Relaxed surfaces of AlTi2Nb26S48 (P-31m)

Miller indices refer to the conventional cell with roughly a = 11.5 Å, c = 12.2 Å. A slab's termination, or an adsorbate's site, needn't be the most stable one. Unless it was free, the lattice is the bulk crystal's, which may come from another functional.

A (0001) slab (1 Al, 26 Nb, 48 S and 2 Ti atoms, net moment 4.4 μB), relaxed in r2SCAN:
77
Lattice="11.598 0 0 5.7978 10.0449 0 0 0 27.1753" pbc="T T F"
Nb 11.598 6.695 7.602
S 7.742 0.018 8.96
S 4.834 1.666 8.994
S 10.632 1.685 8.995
S 1.944 3.329 8.96
S 7.736 3.352 8.995
S 4.825 5.024 8.993
S 10.624 5.007 8.98
S 7.709 6.695 8.96
S 13.547 6.698 8.984
S 10.622 8.384 8.982
S 16.419 8.364 8.997
S 7.741 10.037 8.996
Nb 0 0 10.485
Nb 5.868 0.017 10.542
Nb 2.889 1.693 10.543
Nb 8.688 1.656 10.543
Nb 5.798 3.349 10.511
Nb 11.664 3.329 10.547
Nb 2.881 4.953 10.543
Nb 8.648 5.074 10.543
Nb 5.82 6.695 10.543
Nb 8.65 8.321 10.547
Nb 14.478 8.437 10.549
Nb 11.597 6.696 10.554
S 7.734 0.011 12.113
S 4.84 1.679 12.109
S 10.643 1.663 12.112
S 1.941 3.341 12.112
S 7.724 3.353 12.109
S 4.833 5.014 12.11
S 10.623 5.009 12.108
S 7.722 6.693 12.113
S 13.546 6.695 12.109
S 10.624 8.384 12.108
S 16.434 8.387 12.112
S 7.715 10.04 12.112
Al 0 0 13.588
Ti 5.799 3.348 13.585
Ti 11.597 6.696 13.59
S 9.681 0.004 15.064
S 0.963 1.658 15.063
S 6.772 1.66 15.067
S 3.85 3.35 15.067
S 9.674 3.351 15.062
S 6.773 5.035 15.068
S 12.563 5.03 15.065
S 9.672 6.691 15.066
S 15.455 6.703 15.063
S 6.753 8.381 15.063
S 12.556 8.365 15.066
S 9.662 10.033 15.062
Nb 2.918 1.607 16.626
Nb 8.747 1.723 16.628
Nb 5.799 3.348 16.622
Nb 11.576 3.349 16.632
Nb 8.748 4.97 16.632
Nb 14.516 5.091 16.633
Nb 5.732 6.715 16.629
Nb 8.708 8.389 16.632
Nb 14.507 8.351 16.632
Nb 11.528 10.027 16.633
Nb 0 0 16.69
Nb 11.598 6.695 16.664
S 9.656 0.007 18.179
S 0.978 1.68 18.178
S 6.774 1.66 18.193
S 3.85 3.347 18.191
S 9.687 3.349 18.215
S 6.772 5.037 18.195
S 12.571 5.02 18.182
S 9.66 6.692 18.181
S 15.452 6.715 18.216
S 6.765 8.36 18.18
S 12.562 8.378 18.182
S 9.654 10.026 18.215
Nb 5.798 3.349 19.573

A (0001) slab (1 Al, 26 Nb, 48 S and 2 Ti atoms, net moment 4 μB), relaxed in r2SCAN with the first 39 atoms held:
77
Lattice="11.598 0 0 5.7978 10.0449 0 0 0 25.6019" pbc="T T F"
Nb 0 0 10.483
Nb 5.884 -0.001 10.54
Nb 8.686 1.631 10.542
Nb 2.869 1.707 10.543
Nb 5.799 3.348 10.542
Nb 11.641 3.337 10.542
Nb 2.857 4.949 10.54
Nb 8.655 5.096 10.541
Nb 5.842 6.706 10.542
Nb 11.597 6.697 10.542
Nb 8.667 8.338 10.542
Nb 14.483 8.413 10.543
S 1.915 0 12.114
S 7.74 0 12.113
S 4.835 1.668 12.106
S 10.64 1.659 12.114
S 1.929 3.342 12.113
S 7.736 3.353 12.106
S 4.826 5.023 12.106
S 10.625 5.021 12.106
S 7.728 6.703 12.114
S 13.534 6.691 12.106
S 4.84 8.386 12.114
S 10.633 8.376 12.106
Al 0 0 13.588
Ti 5.799 3.348 13.588
Ti 11.597 6.696 13.588
S 3.859 0 15.062
S 9.683 -0.001 15.061
S 0.958 1.658 15.061
S 6.763 1.668 15.069
S 9.669 3.341 15.061
S 3.862 3.353 15.07
S 6.772 5.023 15.07
S 12.57 5.021 15.069
S 3.869 6.703 15.062
S 9.661 6.691 15.07
S 6.756 8.385 15.061
S 12.561 8.376 15.07
Nb 5.799 3.348 7.595
Nb 11.597 6.696 7.595
S 7.75 0 8.941
S 1.924 3.332 8.941
S 7.722 6.712 8.941
S 1.937 0 8.986
S 4.822 1.652 8.974
S 10.63 1.677 8.985
S 7.756 3.35 8.974
S 4.819 5.043 8.974
S 10.617 5.002 8.974
S 13.555 6.695 8.974
S 4.83 8.367 8.986
S 10.619 8.392 8.974
Nb 5.734 0 16.639
Nb 2.924 1.627 16.634
Nb 8.726 1.718 16.634
Nb 11.546 3.346 16.634
Nb 8.731 4.965 16.639
Nb 2.932 5.079 16.639
Nb 5.746 6.698 16.634
Nb 14.525 8.326 16.634
Nb 8.722 8.417 16.634
Nb 0 -0.001 16.694
Nb 5.799 3.348 16.655
Nb 11.597 6.696 16.655
S 3.863 0 18.209
S 9.647 0 18.171
S 0.975 1.689 18.171
S 6.773 1.664 18.169
S 3.853 3.346 18.168
S 9.666 3.345 18.209
S 6.77 5.034 18.168
S 12.569 5.01 18.169
S 3.867 6.699 18.209
S 9.652 6.698 18.168
S 6.774 8.355 18.171
S 12.572 8.38 18.168
